Relaxed crystal structures

PdSeS (P212121), relaxed in optB86b-vdW:
{"group": "P2_12_12_1", "cell": {"a": 5.656, "b": 5.763, "c": 7.507}, "sites": [["Pd", "4a", 0.0197, 0.008, 0.4989], ["Se", "4a", 0.1232, 0.614, 0.4021], ["S", "4a", 0.0948, 0.8833, 0.9145]]}

Rb2PdS2 (Immm), relaxed in optB86b-vdW:
{"group": "Immm", "cell": {"a": 9.756, "b": 7.249, "c": 3.665}, "sites": [["Pd", "2a", 0, 0, 0], ["S", "4h", 0, 0.212, 0.5], ["Rb", "4f", 0.3089, 0, 0.5]]}

K2PdSe2 (Immm), relaxed in optB86b-vdW:
{"group": "Immm", "cell": {"a": 9.616, "b": 7.316, "c": 3.787}, "sites": [["Pd", "2a", 0, 0, 0], ["Se", "4h", 0, 0.2244, 0.5], ["K", "4f", 0.302, 0, 0.5]]}

Na4PdSe2S (Immm), relaxed in optB86b-vdW:
{"group": "Immm", "cell": {"a": 8.258, "b": 11.629, "c": 3.686}, "sites": [["Pd", "2a", 0, 0, 0], ["Se", "4h", 0, 0.1455, 0.5], ["S", "2d", 0, 0.5, 0], ["Na", "8n", 0.1849, 0.3728, 0.5]]}

K4PdS3 (Immm), relaxed in optB86b-vdW:
{"group": "Immm", "cell": {"a": 3.745, "b": 8.991, "c": 12.32}, "sites": [["K", "8l", 0, 0.3079, 0.135], ["Pd", "2a", 0, 0, 0], ["S", "2c", 0.5, 0.5, 0], ["S", "4j", 0.5, 0, 0.1257]]}

Rb2PdS3 (C2/c), relaxed in optB86b-vdW:
{"group": "C2/c", "cell": {"a": 11.566, "b": 8.037, "c": 8.136, "beta": 119.28}, "sites": [["Pd", "4a", 0, 0, 0], ["S", "4e", 0, 0.1635, 0.25], ["S", "8f", 0.9522, 0.2446, 0.832], ["Rb", "8f", 0.2973, -0.0065, 0.9789]]}

Na4PdSe2S (C2/m), relaxed in optB86b-vdW:
{"group": "I2/m", "cell": {"a": 9.194, "b": 3.937, "c": 10.867, "beta": 116.58}, "sites": [["Pd", "2a", 0, 0, 0], ["Se", "4i", -0.0106, 0.5, 0.1433], ["S", "2c", 0, 0, 0.5], ["Na", "4i", 0.8182, 0, 0.6412], ["Na", "4i", 0.2147, 0.5, 0.6194]]}

Li4PdSe2S (C2/m), relaxed in optB86b-vdW:
{"group": "I2/m", "cell": {"a": 7.671, "b": 3.69, "c": 10.074, "beta": 101.48}, "sites": [["Pd", "2a", 0, 0, 0], ["Se", "4i", -0.0098, 0.5, 0.1664], ["S", "2c", 0, 0, 0.5], ["Li", "4i", 0.8251, 0, 0.6598], ["Li", "4i", 0.1682, 0.5, 0.6064]]}

Na4PdSe3 (Immm), relaxed in optB86b-vdW:
{"group": "Immm", "cell": {"a": 8.336, "b": 11.717, "c": 3.741}, "sites": [["Pd", "2a", 0, 0, 0], ["Se", "4h", 0, 0.1441, 0.5], ["Se", "2d", 0, 0.5, 0], ["Na", "8n", 0.1927, 0.3683, 0.5]]}

BaPdS3 (P63/mmc), relaxed in optB86b-vdW:
{"group": "P6_3/mmc", "cell": {"a": 6.602, "c": 5.985}, "sites": [["Pd", "2a", 0, 0, 0], ["S", "6h", 0.1648, 0.3296, 0.25], ["Ba", "2d", "1/3", "2/3", 0.75]]}

Rb2PdS3 (P21/m), relaxed in optB86b-vdW:
{"group": "P2_1/m", "cell": {"a": 6.48, "b": 8.017, "c": 6.468, "beta": 100.82}, "sites": [["Pd", "2a", 0, 0, 0], ["S", "2e", 0.8257, 0.25, -0.1101], ["S", "4f", 0.2442, 0.115, 0.2736], ["Rb", "2e", 0.3305, 0.25, 0.7866], ["Rb", "2e", 0.7668, 0.25, 0.3808]]}

Rb2PdS3 (C2/c), relaxed in optB86b-vdW:
{"group": "C2/c", "cell": {"a": 10.015, "b": 8.202, "c": 8.13, "beta": 96.73}, "sites": [["Pd", "4a", 0, 0, 0], ["S", "4e", 0, 0.1455, 0.25], ["S", "8f", 0.0101, 0.258, 0.8832], ["Rb", "8f", 0.2888, 0.0629, 0.7822]]}

Cs2PdS2 (Immm), relaxed in optB86b-vdW:
{"group": "Immm", "cell": {"a": 10.31, "b": 7.402, "c": 3.723}, "sites": [["Pd", "2a", 0, 0, 0], ["S", "4h", 0, 0.2051, 0.5], ["Cs", "4f", 0.3092, 0, 0.5]]}

Na4PdS3 (Immm), relaxed in optB86b-vdW:
{"group": "Immm", "cell": {"a": 8.083, "b": 11.217, "c": 3.585}, "sites": [["Pd", "2a", 0, 0, 0], ["S", "4h", 0, 0.1418, 0.5], ["S", "2d", 0, 0.5, 0], ["Na", "8n", 0.1866, 0.3679, 0.5]]}
